Relaxed structures: amorphous SiO2/HfO2 with an oxide layer of 75% Sr and 25% P

Each slab has the added oxide between SiO2 below and HfO2 above. Learned potentials melted, quenched and relaxed it. DFT then relaxed only its middle, for up to 12 steps.

A slab (Hf24O107P2Si24Sr6), relaxed in r2SCAN:
163
Lattice="10.5 0 0 0 10.5 0 0 0 29" pbc="T T F"
O 4.016 4.548 5.116
O 1.372 5.433 5.235
O 9.2 5.596 5.188
O 5.059 8.904 5.197
O 6.581 5.103 5.322
O 3.246 7.139 5.295
O 7.426 7.683 5.361
O 7.062 10.428 5.434
O 5.934 2.507 5.48
O 8.515 2.015 5.583
O 2.529 9.743 5.574
Si 2.9 5.617 5.703
O 0.161 3.307 5.756
Si 5.436 4.038 5.787
Si 7.759 6.128 5.77
O 0.315 0.647 5.886
Si 0.003 4.905 5.909
Si 3.629 8.592 5.867
Si 6.535 8.962 5.863
Si 7.073 1.446 6.013
Si 9.963 1.967 6.286
Si 1.467 10.311 6.659
O 2.956 5.472 7.329
O 5.168 4.098 7.402
O 7.894 6.068 7.381
O 0.84 8.974 7.377
O 10.377 5.223 7.508
O 3.792 8.636 7.503
O 6.391 8.9 7.502
O 7.075 1.338 7.632
O 2.117 0.875 7.732
O 9.82 1.981 7.906
O 5.305 6.587 7.862
Si 4.356 5.309 8.127
O 4.625 1.343 8.211
Si 5.158 8.145 8.244
Si 9.157 5.873 8.361
O 9.683 7.361 8.831
Si 0.204 8.617 8.85
Si 3.186 1.154 8.915
Si 6.077 1.677 8.874
Si 9.574 1.095 9.212
O 9.896 10.038 9.17
O 3.782 4.785 9.517
O 8.591 4.86 9.507
O 6.474 3.114 9.552
O 2.709 2.418 9.748
O 5.201 8.553 9.799
O 1.33 8.366 9.987
O 3.484 10.474 9.982
O 6.114 0.586 10.084
Si 2.524 3.968 10.248
Si 7.19 4.428 10.221
O 1.02 4.366 10.347
O 9.078 1.773 10.482
O 6.269 5.77 10.457
Si 4.958 9.993 10.517
O 3.125 6.731 11.258
Si 1.974 7.891 11.407
O 3.202 4.032 11.768
O 7.363 4.248 11.86
Si 6.518 5.753 12.144
O 4.997 10.004 12.114
Sr 9.949 3.312 12.174
Si 3.489 5.542 12.316
O 0.773 7.218 12.291
O 2.582 9.096 12.26
O 5.029 5.383 12.815
Sr 5.039 2.294 12.936
O 7.269 6.843 12.928
Si 3.888 9.373 13.258
O 10.486 5.228 13.536
O 2.454 5.822 13.573
P 0.929 6.395 13.627
O 7.249 2.162 13.845
O 4.488 8.118 13.976
O 3.563 0.176 14.136
O 0.459 2.161 14.083
O 3.152 2.819 14.351
O 8.288 10.481 14.66
Sr 6.802 8.44 14.825
O 0.795 7.214 14.861
P 7.416 1.201 15.026
Si 1.664 2.682 14.984
O 5.99 0.572 15.335
Sr 10.451 0.131 15.698
Sr 3.565 5.102 15.822
Hf 4.033 1.21 15.864
Sr 9.61 5.295 15.902
O 1.348 3.95 15.962
O 4.973 2.933 16.093
O 1.98 1.554 16.218
O 8.059 1.928 16.233
O 8.161 7.135 16.274
O 2.894 6.425 17.648
O 2.849 9.272 17.644
O 7.254 9.341 17.694
O 10.23 1.479 17.783
O 10.436 6.632 17.818
O 10.382 9.224 17.771
O 4.155 1.12 17.888
O 10.075 3.968 17.926
O 6.902 4.107 17.872
Hf 8.7 7.963 17.946
Hf 1.353 2.832 18.011
O 3.283 3.801 18.007
Hf 5.215 2.91 18.102
Hf 1.571 7.798 18.237
Hf 8.47 2.545 18.303
O 6.604 1.593 18.618
Hf 3.286 10.304 19.242
O 1.721 1.204 19.265
O 5.085 6.332 19.29
O 8.38 6.448 19.299
Hf 10.412 0.067 19.382
Hf 3.301 5.379 19.374
Hf 6.976 10.28 19.402
Hf 6.738 5.32 19.503
Hf 10.265 5.337 19.453
O 8.702 1.115 19.702
O 1.41 3.935 19.777
O 1.561 6.483 19.815
O 5.1 9.554 19.849
O 5.087 3.849 19.914
O 8.555 3.911 19.929
O 8.687 9.11 19.888
O 1.561 9.161 19.889
O 3.328 5.096 21.541
O 6.83 5.097 21.541
O 10.328 5.096 21.54
O 3.326 10.348 21.553
O 6.829 10.347 21.551
O 10.326 10.347 21.556
O 3.328 2.567 21.74
O 6.825 2.568 21.741
O 10.326 2.568 21.742
O 3.328 7.821 21.745
O 6.826 7.82 21.744
O 10.328 7.821 21.746
Hf 1.577 3.682 22.022
Hf 5.077 3.681 22.025
Hf 8.576 3.682 22.023
Hf 1.577 8.935 22.038
Hf 5.078 8.933 22.035
Hf 8.577 8.934 22.036
Hf 3.327 1.098 23.135
Hf 6.827 1.096 23.134
Hf 10.325 1.1 23.137
Hf 3.327 6.343 23.127
Hf 6.826 6.343 23.127
Hf 10.326 6.342 23.128
O 1.577 5.047 23.497
O 5.078 5.047 23.498
O 8.579 5.048 23.497
O 1.578 10.302 23.512
O 5.081 10.299 23.509
O 8.575 10.301 23.512
O 1.577 2.244 23.552
O 5.075 2.241 23.555
O 8.575 2.243 23.553
O 1.577 7.488 23.556
O 5.075 7.487 23.557
O 8.575 7.488 23.556

A slab (Hf24O107P2Si24Sr6), relaxed in r2SCAN:
163
Lattice="10.5 0 0 0 10.5 0 0 0 30" pbc="T T F"
O 6.726 3.791 5.415
O 4.233 2.712 5.485
O 1.91 1.123 5.874
O 9.252 4.657 5.911
Si 5.255 3.833 6.1
O 4.84 5.424 6.079
O 0.233 6.815 6.228
O 0.331 9.541 6.25
Si 3.357 1.663 6.401
Si 7.985 3.82 6.443
O 4.16 0.255 6.629
O 8.543 8.26 6.704
O 8.288 2.269 6.761
Si 10.364 5.351 6.866
Si 10.164 8.204 6.863
Si 1.011 0.326 6.976
O 1.026 4.237 7.009
O 6.202 9.382 7.103
O 4.175 7.852 7.235
Si 4.406 6.244 7.445
Si 4.647 9.438 7.482
O 10.489 1.35 7.681
O 2.946 2.609 7.682
O 5.408 3.419 7.697
O 7.623 4.59 7.833
O 3.037 5.492 7.835
Si 7.622 9.087 7.756
Si 8.918 1.454 8
Si 2.288 4.052 8.01
O 8.337 10.475 8.093
O 1.908 10.267 8.2
O 9.9 5.67 8.399
O 10.433 8.205 8.477
Si 6.268 4.406 8.686
O 5.475 5.844 8.653
O 4.267 9.809 9.023
O 7.386 8.302 9.142
O 8.599 2.178 9.397
Si 10.288 6.881 9.405
Si 2.79 10.146 9.534
O 2.032 4.077 9.62
O 6.561 3.697 10.106
O 1.104 6.391 10.237
O 2.765 1.024 10.413
O 9.09 7.194 10.54
O 2.332 8.972 10.514
Sr 0.399 2.436 10.594
Si 7.82 2.83 10.742
Si 7.574 7.897 10.681
Si 2.249 5.34 10.756
O 3.724 5.999 10.812
O 6.383 6.895 11.177
O 5.145 0.492 11.371
O 8.938 3.656 11.487
O 7.437 9.329 11.482
O 7.434 1.502 11.577
Si 3.681 0.982 11.825
Si 4.896 6.59 11.896
Si 6.607 0.166 12.065
O 1.926 4.51 12.103
Si 2.83 8.78 12.064
O 4.31 8.125 12.198
O 3.551 2.423 12.501
O 1.688 7.925 12.719
O 3.036 10.274 12.719
O 0.865 2.29 12.789
Si 2.171 3.154 13.084
O 4.954 5.743 13.203
O 6.473 0.025 13.629
Sr 9.744 4.328 13.827
O 0.541 6.173 14.211
Si 1.17 7.606 14.254
O 2.329 3.441 14.64
O 0.173 8.825 14.727
Sr 8.605 10 14.818
Sr 4.886 9.014 14.952
O 2.429 8.031 15.268
O 7.187 8.161 15.296
Sr 4.657 4.821 15.401
O 9.945 2.494 15.565
O 7.196 5.366 15.646
O 1.877 0.517 16.025
Hf 1.262 2.398 16.218
Si 6.995 6.867 16.236
O 5.946 2.745 16.37
Hf 1.174 9.267 16.504
O 0.749 4.537 16.561
O 5.301 7.03 16.567
O 4.694 0.52 16.812
O 9.821 10.214 16.845
O 3.485 2.765 16.94
O 0.348 7.091 16.924
P 4.813 2.064 17.087
Sr 8.26 3.617 17.089
P 1.068 5.796 17.314
O 8.011 6.945 17.547
O 2.578 5.965 17.567
O 3.033 8.96 18.178
O 0.698 1.867 18.309
Hf 4.296 7.079 18.439
O 5.322 5.441 18.621
O 5.582 8.772 18.635
O 0.496 8.985 18.6
Hf 9.706 0.338 18.7
O 5.145 1.931 18.652
O 0.331 5.582 18.721
O 8.056 1.396 18.827
Hf 9.476 7.437 18.848
Hf 4.395 10.386 18.809
O 8.54 9.225 19.326
O 7.698 3.85 19.47
O 2.733 3.697 19.85
O 2.847 0.287 20.049
O 2.795 7.066 20.016
Hf 1.579 2.099 20.133
Hf 6.682 2.174 20.08
Hf 6.576 5.347 20.12
Hf 1.759 8.86 20.117
Hf 1.678 5.277 20.245
O 7.996 6.904 20.174
Hf 6.845 8.673 20.212
O 5.773 0.134 20.485
O 0.249 0.295 20.562
O 5.446 7.191 20.618
O 0.262 7.345 20.617
O 0.342 3.675 20.696
O 5.511 3.69 20.744
O 1.465 1.954 22.268
O 6.715 1.957 22.267
O 1.463 5.444 22.269
O 6.714 5.447 22.269
O 1.461 8.945 22.265
O 6.711 8.95 22.264
O 4.188 1.947 22.468
O 9.436 1.948 22.462
O 4.185 5.445 22.468
O 9.435 5.447 22.465
O 4.183 8.943 22.462
O 9.434 8.948 22.456
Hf 0.049 0.198 22.747
Hf 5.297 0.195 22.749
Hf 0.048 7.197 22.748
Hf 0.052 3.697 22.752
Hf 5.302 3.697 22.755
Hf 5.297 7.194 22.751
Hf 7.962 8.947 23.848
Hf 2.713 1.944 23.855
Hf 7.963 1.946 23.852
Hf 2.712 5.442 23.857
Hf 7.963 5.447 23.854
Hf 2.71 8.941 23.852
O 1.415 0.198 24.221
O 6.666 0.2 24.221
O 1.418 3.697 24.23
O 6.669 3.7 24.231
O 1.415 7.194 24.224
O 6.667 7.201 24.222
O 3.855 0.189 24.275
O 9.107 0.195 24.273
O 3.861 3.692 24.281
O 9.111 3.695 24.275
O 3.856 7.194 24.279
O 9.108 7.2 24.273

A slab (Hf24O107P2Si24Sr6), relaxed in r2SCAN:
163
Lattice="10.5 0 0 0 10.5 0 0 0 30" pbc="T T F"
O 2.177 1.953 5.216
O 4.917 3.121 5.478
O 10.025 1.533 5.634
O 7.594 2.522 5.73
O 1.139 9.95 5.736
O 7.888 10.375 5.863
Si 1.027 1.058 5.994
Si 3.613 2.255 5.989
O 4.228 0.771 6.163
Si 8.544 1.323 6.279
Si 6.32 3.353 6.315
O 6.665 4.953 6.322
O 7.317 7.693 6.26
O 0.892 7.412 6.474
O 9.104 5.886 6.595
O 3.289 8.769 6.614
O 0.946 4.78 6.817
Si 1.653 8.799 6.783
Si 7.544 6.204 6.902
Si 7.343 9.203 6.863
Si 0.102 6.146 7.124
Si 4.272 9.977 7.132
O 3.107 3.1 7.289
O 5.803 9.532 7.255
O 1.308 1.248 7.6
O 6.145 2.661 7.793
Si 2.081 4.221 7.824
O 8.712 1.345 7.923
O 8.376 9.32 8.143
O 3.034 5.487 8.18
O 1.35 9.315 8.325
O 3.615 0.023 8.517
O 7.179 6.339 8.481
Si 2.012 0.276 8.711
O 10.498 6.438 8.704
Si 8.544 0.18 9.047
O 1.389 3.687 9.218
O 5.453 4.63 9.329
Si 6.011 3.091 9.364
Si 6.081 6.075 9.616
O 4.736 7.017 9.591
Si 3.346 6.116 9.669
O 9.917 0.002 9.867
O 7.525 3.363 9.975
O 2.153 7.215 10.016
O 7.338 0.333 10.095
O 1.909 0.936 10.13
Si 0.604 6.773 10.181
O 5.15 2.217 10.326
Si 0.799 3.767 10.711
O 9.868 3.055 10.884
O 3.37 5.213 10.985
O 10.357 8.033 10.954
O 0.533 5.366 11.072
O 6.743 6.289 11.082
Si 10.074 9.621 11.193
Si 8.335 3.206 11.346
Si 7.409 0.391 11.723
Si 1.872 1.068 11.712
O 1.644 2.756 11.806
O 0.815 10.31 12.049
Sr 4.189 3.273 12.123
O 8.683 9.826 12.068
O 7.864 1.882 12.162
O 5.993 0.031 12.38
O 3.294 0.81 12.438
O 8.199 4.48 12.375
Si 6.969 5.563 12.547
Sr 4.237 7.03 12.649
O 5.601 4.918 13.027
Si 4.623 0.149 13.317
O 7.256 6.809 13.553
O 4.238 9.178 13.782
O 10.308 1.282 14.01
O 2.397 6.404 14.118
Sr 10.37 9.257 14.234
O 9.739 6.858 14.321
O 4.816 1.16 14.551
Sr 0.217 4.715 14.628
Si 8.246 7.104 14.832
O 8.128 8.683 15.3
O 1.874 8.581 15.371
P 10.306 1.539 15.495
P 2.281 7.114 15.464
O 1.211 2.147 15.83
O 9.19 2.564 15.879
O 7.848 6.188 16.099
O 9.954 0.173 16.214
O 3.644 7.082 16.248
Sr 3.832 9.82 16.173
O 1.253 6.292 16.271
Sr 5.511 2.655 16.494
O 3.588 4.22 17.013
O 0.239 4.274 17.124
Hf 8.279 9.485 17.16
O 7.085 0.573 17.519
O 3.5 1.504 17.535
O 7.216 4.022 17.564
Hf 1.951 3.067 17.691
Hf 9.074 3.279 17.877
Hf 3.545 5.945 18.033
Hf 7.464 6.021 18.049
O 0.203 1.92 18.135
O 9.411 7.663 18.133
O 6.937 8.258 18.065
Hf 0.382 6.056 18.224
O 2.023 7.446 18.345
O 5.457 6.242 18.532
O 9.142 5.093 18.835
O 1.981 4.88 18.865
O 9.102 10.206 18.974
O 4.884 9.771 19.32
Hf 3.83 0.988 19.43
O 2.195 10.156 19.412
Hf 0.417 0.662 19.632
Hf 7.225 0.758 19.58
O 5.59 2.071 19.631
O 2.14 2.303 19.675
O 8.696 2.273 19.654
Hf 5.723 8.01 19.864
Hf 1.932 8.231 20.133
Hf 9.007 8.329 20.097
O 7.442 6.75 20.224
O 0.339 6.757 20.27
O 3.774 7.051 20.268
O 7.252 9.397 20.504
O 0.212 9.291 20.613
O 0.287 4.067 21.25
O 3.833 4.128 21.176
O 7.276 4.115 21.225
O 0.249 1.55 21.417
O 3.791 1.556 21.456
O 7.265 1.582 21.506
Hf 5.564 3.087 21.628
Hf 9.009 3.125 21.645
Hf 2.072 3.151 21.626
O 2.04 7.54 22.047
O 5.542 7.54 22.041
O 9.054 7.536 22.045
Hf 0.312 6.003 22.245
Hf 3.812 6.006 22.244
Hf 7.317 6.004 22.243
O 2.061 5.017 22.742
O 5.562 5.02 22.74
O 2.045 10.111 22.723
O 5.55 10.112 22.711
O 9.045 10.107 22.726
O 9.06 5.013 22.751
Hf 0.291 0.709 23.27
Hf 3.792 0.712 23.26
Hf 7.293 0.711 23.272
O 2.051 2.047 23.425
O 5.549 2.047 23.428
O 9.052 2.043 23.444
Hf 5.548 8.448 23.847
Hf 2.048 8.443 23.852
Hf 9.051 8.439 23.853
O 0.302 7.188 23.99
O 3.801 7.192 23.984
O 7.302 7.194 23.981
O 0.297 9.629 24.572
O 3.804 9.634 24.563
O 7.291 9.632 24.572

A slab (Hf24O107P2Si24Sr6), relaxed in r2SCAN:
163
Lattice="10.5 0 0 0 10.5 0 0 0 29" pbc="T T F"
O 7.251 0.693 5.105
O 0.292 7.362 5.136
O 4.544 0.043 5.189
O 9.718 9.804 5.221
O 3.735 7.748 5.33
O 1.915 9.595 5.261
O 5.562 2.706 5.579
O 0.119 4.393 5.554
Si 5.759 1.071 5.742
Si 0.486 8.895 5.705
Si 3.477 9.357 5.711
Si 8.717 0.44 5.837
O 9.642 1.796 5.835
O 4.323 5.068 5.835
Si 0.344 5.976 6.032
Si 3.5 6.407 6.292
Si 10.071 3.192 6.548
Si 5.507 4.121 6.451
O 1.92 6.02 6.51
O 6.832 5.11 6.582
O 9.479 6.137 6.962
O 5.866 0.78 7.338
O 8.721 3.647 7.313
O 0.529 8.757 7.34
O 3.595 9.379 7.339
O 8.28 10.356 7.309
Si 8.234 5.179 7.449
O 4.152 6.838 7.719
O 6.113 8.684 7.725
O 0.654 3.058 7.764
O 5.189 3.599 7.959
Si 6.819 10.139 7.992
Si 4.563 8.34 8.143
O 0.574 0.648 8.336
O 2.944 2.019 8.444
Si 0.458 9.596 8.712
Si 1.342 2.007 8.779
Si 4.009 3.146 8.932
O 7.859 5.709 8.935
O 3.12 4.488 9.211
O 9.553 9.372 9.504
O 6.771 10.282 9.557
O 4.261 8.614 9.711
O 1.654 8.984 9.659
O 0.762 5.587 10.12
O 4.819 2.502 10.179
O 1.216 2.326 10.396
Si 2.339 5.261 10.387
Si 7.627 5.478 10.507
Si 2.881 8.388 10.575
O 6.669 4.211 10.713
O 2.901 6.724 10.74
Si 6.859 0.126 11.089
O 7.276 1.704 11.128
Si 6.094 2.816 11.128
Si 9.45 9.233 11.13
O 9.014 5.172 11.271
O 6.855 6.672 11.297
Si 10.333 6.124 11.365
O 9.724 7.639 11.368
O 2.509 4.218 11.656
O 7.916 9.594 11.748
Si 1.94 2.703 11.828
O 5.433 0.077 11.883
O 10.354 10.276 11.857
O 3.084 1.512 12.09
O 2.821 8.878 12.087
O 5.407 2.622 12.622
Si 4.567 1.194 12.688
O 4.746 5.668 12.75
Si 6.21 6.243 12.746
O 0.54 5.961 12.781
O 1.143 2.615 13.239
Sr 2.766 6.674 13.431
Sr 1.416 10.406 13.38
O 7.12 5.241 13.611
O 6.281 7.703 13.66
O 4.536 0.782 14.229
Sr 9.194 6.084 14.277
Sr 5.271 4.092 14.681
Sr 7.872 10.106 14.739
O 9.983 8.989 14.82
O 7.89 2.089 14.926
O 2.829 4.482 15.027
Hf 1.468 3.189 15.213
P 5.8 7.664 15.166
O 9.811 3.768 15.329
O 2.456 8.921 15.329
O 4.593 6.776 15.35
O 5.556 9.124 15.518
O 2.465 1.555 15.698
O 10.242 1.405 15.755
P 9.079 2.48 15.752
Hf 3.71 10.489 15.863
O 0.4 6.544 15.97
O 7.001 7.098 15.979
Hf 0.711 8.513 16.174
O 8.729 2.396 17.278
Sr 3.155 6.112 17.253
O 1.231 4.318 17.423
O 8.687 10.036 17.441
O 4.724 0.196 17.477
O 5.333 4.934 17.544
O 1.253 10.139 17.481
O 8.465 4.893 17.576
Hf 10.266 5.896 17.833
Hf 10.132 0.813 17.887
Hf 6.925 6.242 17.959
O 0.934 7.533 18.222
O 8.778 7.261 18.358
O 3.472 8.217 18.514
O 6.368 8.03 18.689
O 3.365 2.622 18.791
Hf 4.947 9.543 19.049
O 6.694 2.663 19.133
Hf 8.424 3.542 19.148
Hf 8.241 9.056 19.134
O 10.383 2.357 19.191
Hf 1.692 3.554 19.234
Hf 4.987 3.714 19.161
Hf 1.779 9.091 19.198
O 3.201 5.021 19.632
O 10.321 4.991 19.639
O 10.197 10.062 19.591
O 6.868 5.162 19.682
O 6.781 10.329 19.692
O 3.206 10.415 19.75
O 1.511 3.867 21.297
O 5.011 3.865 21.295
O 8.508 3.868 21.298
O 1.512 9.118 21.294
O 5.009 9.114 21.296
O 8.508 9.117 21.293
O 1.511 1.144 21.49
O 5.01 1.141 21.49
O 8.509 1.143 21.489
O 1.509 6.392 21.488
O 5.01 6.389 21.49
O 8.509 6.392 21.489
Hf 3.259 0.027 21.781
Hf 6.759 0.027 21.78
Hf 10.26 0.029 21.777
Hf 3.258 5.276 21.778
Hf 6.759 5.276 21.781
Hf 10.259 5.278 21.781
Hf 1.511 2.612 22.881
Hf 5.011 2.611 22.879
Hf 8.51 2.612 22.881
Hf 1.511 7.862 22.877
Hf 5.01 7.86 22.879
Hf 8.51 7.863 22.877
O 10.259 9.155 23.247
O 3.26 1.462 23.308
O 6.76 1.462 23.306
O 10.26 1.464 23.305
O 3.26 3.903 23.252
O 6.757 3.903 23.253
O 10.259 3.906 23.254
O 3.259 6.712 23.303
O 6.76 6.712 23.306
O 10.26 6.715 23.305
O 3.259 9.153 23.253
O 6.76 9.153 23.252

A slab (Hf24O107P2Si24Sr6), relaxed in r2SCAN:
163
Lattice="10.5 0 0 0 10.5 0 0 0 29" pbc="T T F"
O 6.674 5.241 5.013
O 9.338 4.465 5.153
O 8.583 6.984 5.242
O 5.724 2.921 5.257
O 5.652 0.36 5.386
O 0.932 2.723 5.529
O 3.814 4.537 5.468
O 0.122 8.522 5.484
O 7.84 9.416 5.481
Si 8.158 5.497 5.642
O 5.369 8.294 5.633
O 1.144 0.239 5.727
Si 5.435 4.437 5.712
O 3.397 1.702 5.82
O 3.029 6.829 5.849
Si 9.041 8.372 5.899
Si 5.002 1.686 6.003
Si 6.322 9.556 6.047
Si 0.051 3.935 6.107
Si 1.845 1.586 6.23
O 1.177 5.092 6.329
Si 1.333 9.261 6.331
Si 2.759 5.348 6.431
O 2.973 9.179 6.374
Si 4.019 7.942 6.465
O 5.596 4.886 7.274
O 8.157 5.403 7.27
O 5.412 1.902 7.548
O 9.838 3.473 7.502
O 8.956 8.503 7.521
O 6.14 9.698 7.665
O 1.737 1.59 7.849
O 4.577 7.365 7.901
O 0.969 8.95 7.888
O 3.217 5.222 8.013
Si 8.679 4.283 8.32
Si 4.744 5.787 8.327
Si 9.995 9.21 8.533
O 9.903 0.354 8.583
O 7.448 3.324 8.778
Si 6.161 2.337 8.929
Si 0.702 1.33 9.05
Si 6.026 9.863 9.264
O 6.649 0.87 9.567
O 9.3 4.824 9.697
O 5.335 5.783 9.779
O 4.508 9.692 9.84
O 0.13 2.575 9.866
O 5.058 2.97 9.917
O 9.916 8.727 10.039
O 1.609 0.536 10.132
O 6.928 8.857 10.209
Si 9.901 3.744 10.844
Sr 8.842 0.448 10.981
O 3.764 7.447 11.197
Si 4.834 6.15 11.277
Si 4.095 9.085 11.318
Si 4.624 3.077 11.504
Si 2.218 0.904 11.587
O 3.164 2.241 11.614
O 8.779 2.878 11.584
Sr 0.756 7.127 11.574
O 0.439 4.626 11.681
O 4.237 4.721 11.785
Si 6.683 8.341 11.782
O 6.206 6.781 11.924
O 2.926 9.973 11.968
O 5.403 9.225 12.261
O 0.935 1.19 12.524
O 5.696 2.573 12.509
O 7.953 8.773 12.616
O 10.477 8.575 13.228
O 9.128 0.373 13.474
Sr 1.823 3.881 13.564
O 2.375 6.269 13.618
Sr 7.652 2.746 13.822
Si 9.094 9.161 13.783
Si 10.463 1.281 13.855
O 10.136 2.773 14.203
O 2.769 1.873 14.668
O 4.037 7.745 14.824
P 3.27 6.449 14.864
O 4.238 5.202 14.994
O 0.691 0.49 15.082
O 8.83 8.861 15.288
Sr 0.872 8.464 15.632
P 2.081 1.042 15.716
O 6.913 3.424 16.048
O 2.304 6.361 16.079
O 2.717 10.23 16.093
Sr 4.936 9.441 16.344
Hf 5.565 4.754 16.534
O 6.59 6.338 16.746
O 7.194 0.787 16.797
O 1.638 1.923 16.894
Hf 7.783 2.579 17.812
O 3.978 4.625 17.936
O 0.815 7.744 17.85
O 4.078 1.481 17.962
O 9.03 4.575 18.026
O 3.818 7.802 17.977
O 9.33 1.168 18.064
O 1.399 4.573 18.175
O 8.593 8.117 18.228
Hf 2.255 6.444 18.269
Hf 7.882 10.107 18.26
Hf 2.645 2.928 18.358
Hf 7.816 6.208 18.385
O 6.492 4.189 18.484
O 5.972 9.532 18.721
O 6.856 1.471 19.233
Hf 4.976 0.955 19.595
Hf 10.359 4.533 19.616
O 6.198 6.533 19.599
Hf 4.806 8.116 19.622
Hf 10.326 8.12 19.578
O 0.865 9.832 19.622
O 1.226 2.583 19.704
Hf 5.038 4.788 19.741
Hf 10.406 1.037 19.758
O 0.979 6.394 19.914
O 4.005 2.916 20.081
O 9.118 2.893 20.136
O 8.973 6.233 20.108
O 3.662 6.287 20.089
O 8.846 9.946 20.121
O 3.864 9.84 20.192
O 4.922 1.088 21.79
O 10.174 1.097 21.794
O 4.916 4.592 21.785
O 10.167 4.606 21.791
O 4.924 8.087 21.793
O 10.175 8.111 21.802
O 2.393 1.095 21.986
O 7.643 1.096 21.99
O 2.387 4.595 21.978
O 7.639 4.601 21.985
O 2.394 8.098 21.989
O 7.645 8.1 21.997
Hf 3.503 2.846 22.267
Hf 8.753 2.85 22.271
Hf 3.507 6.344 22.268
Hf 8.758 6.35 22.281
Hf 3.509 9.845 22.273
Hf 8.761 9.85 22.285
Hf 0.92 1.099 23.379
Hf 6.169 1.093 23.378
Hf 0.919 4.598 23.374
Hf 6.165 4.594 23.373
Hf 0.925 8.1 23.384
Hf 6.17 8.092 23.381
O 4.868 2.845 23.743
O 10.119 2.857 23.745
O 4.872 6.337 23.746
O 2.063 2.849 23.796
O 7.31 2.846 23.796
O 2.069 6.344 23.796
O 7.315 6.343 23.805
O 10.127 6.354 23.754
O 4.873 9.841 23.751
O 7.315 9.846 23.807
O 2.068 9.85 23.802
O 10.125 9.858 23.765

A slab (Hf24O107P2Si24Sr6), relaxed in r2SCAN:
163
Lattice="10.5 0 0 0 10.5 0 0 0 29" pbc="T T F"
O 9.456 5.36 5.063
O 6.75 5.894 5.084
O 4.896 7.964 5.059
O 4.37 0.25 5.359
O 1.628 4.806 5.445
O 0.571 7.324 5.359
O 4.18 5.397 5.517
O 2.514 9.02 5.46
Si 5.356 6.507 5.678
O 6.089 2.103 5.826
O 3.513 2.834 5.804
Si 0.357 5.767 5.798
Si 4.083 9.208 5.783
O 0.042 10.028 5.813
Si 8.049 5.33 5.889
Si 1.043 8.726 6.019
Si 3.06 4.377 6.117
Si 4.574 1.642 6.177
O 7.927 3.803 6.398
O 8.487 1.21 6.595
Si 7.349 2.369 6.806
Si 9.803 0.37 7.017
O 8.207 6.273 7.21
O 5.62 6.753 7.26
O 0.142 5.611 7.419
O 4.476 9.098 7.364
O 1.114 8.47 7.612
O 0.369 1.413 7.722
O 2.906 4.525 7.741
O 4.504 1.344 7.782
O 9.441 9.755 8.146
Si 4.758 7.742 8.198
O 6.78 2.412 8.342
Si 9.351 6.058 8.324
O 3.315 7.041 8.364
Si 0.017 8.71 8.77
Si 2.869 5.598 8.982
Si 4.928 0.585 9.122
O 9.787 7.362 9.171
Si 0.193 1.816 9.322
O 6.258 10.158 9.259
O 8.743 5.104 9.485
O 3.615 10.148 9.504
O 5.395 7.767 9.645
O 10.491 3.36 9.767
O 1.644 1.437 9.912
Sr 6.335 3.937 9.892
O 1.597 6.024 9.922
O 1.085 9.383 9.913
O 3.831 4.79 10.049
O 9.459 1.065 10.081
Si 6.412 8.867 10.289
Si 2.244 10.48 10.265
O 4.926 1.677 10.384
Si 9.505 4.25 10.701
O 7.719 8.129 10.704
Si 1.259 6.132 11.527
O 8.242 3.841 11.594
Si 9.292 0.662 11.66
Si 3.875 4.643 11.72
O 10.397 5.227 11.671
O 5.671 9.386 11.665
O 2.885 0.451 11.793
Si 4.16 1.528 11.817
O 9.845 9.666 11.805
O 5.353 5.094 12.04
O 3.588 3.028 12.144
O 7.699 0.67 12.174
Sr 7.536 6.322 12.243
O 0.936 7.563 12.202
O 2.547 5.434 12.272
O 10.015 1.748 12.577
Si 6.402 10.345 12.732
O 5.237 1.015 12.942
Si 10.463 8.702 12.967
O 9.166 7.888 13.567
Sr 1.502 1.69 13.819
Sr 8.251 2.67 14.043
O 0.695 9.676 14.012
O 6.73 9.512 14.076
O 5.858 3.81 14.674
O 7.278 6.172 14.912
O 3.87 2.086 15.092
Hf 7.845 8.041 15.143
O 10.236 2.305 15.494
P 5.22 2.634 15.471
O 6.305 1.525 15.593
Sr 4.722 9.963 15.82
Sr 10.461 10.359 16.263
Hf 6.646 4.96 16.415
O 9.374 8.159 16.392
O 6.514 8.447 16.58
O 7.948 3.493 16.712
O 2.123 9.318 16.682
O 5.243 3.311 16.906
Hf 10.104 3.056 17.375
O 3.986 7.934 17.503
O 0.607 4.705 17.743
O 5.322 5.767 17.748
O 5.116 0.783 17.83
O 8.294 0.844 17.805
P 2.594 8.43 17.826
O 0.832 1.552 17.949
O 7.993 6.069 17.852
Hf 6.691 2.065 17.978
O 1.501 7.322 18.155
Hf 9.701 7.565 18.255
Hf 6.186 7.581 18.356
O 10.342 9.424 18.811
O 8.048 8.443 19
O 9.064 3.362 19.101
O 2.721 9.382 19.085
O 6.382 3.722 19.275
O 2.958 4.032 19.252
Hf 1.541 5.397 19.406
Hf 1.216 0.394 19.486
Hf 8.429 10.37 19.538
Hf 4.63 0.055 19.589
Hf 4.668 4.942 19.554
Hf 8.1 4.935 19.611
O 5.489 8.86 19.588
O 6.6 1.008 19.93
O 9.959 6.226 19.893
O 3.185 6.414 20.043
O 2.985 1.189 20.103
O 6.426 6.271 20.074
O 9.941 1.051 20.17
O 1.248 5.177 21.695
O 4.754 5.178 21.697
O 8.248 5.174 21.699
O 1.248 10.427 21.695
O 4.758 10.427 21.696
O 8.248 10.425 21.699
O 8.247 2.45 21.895
O 1.247 2.45 21.888
O 4.75 2.452 21.89
O 1.249 7.701 21.887
O 4.752 7.702 21.891
O 8.25 7.7 21.893
Hf 2.999 1.338 22.179
Hf 6.498 1.334 22.184
Hf 9.997 1.335 22.182
Hf 3 6.588 22.179
Hf 6.5 6.585 22.183
Hf 9.998 6.586 22.181
Hf 1.249 3.921 23.277
Hf 4.749 3.921 23.279
Hf 8.248 3.921 23.282
Hf 1.251 9.171 23.277
Hf 4.753 9.171 23.28
Hf 8.251 9.17 23.282
O 2.998 5.214 23.649
O 3.001 10.464 23.648
O 2.997 2.773 23.703
O 6.496 2.771 23.709
O 9.999 2.773 23.706
O 6.498 5.211 23.656
O 9.997 5.213 23.653
O 3 8.024 23.704
O 6.501 8.02 23.709
O 10.002 8.023 23.705
O 6.5 10.461 23.658
O 9.999 10.463 23.654
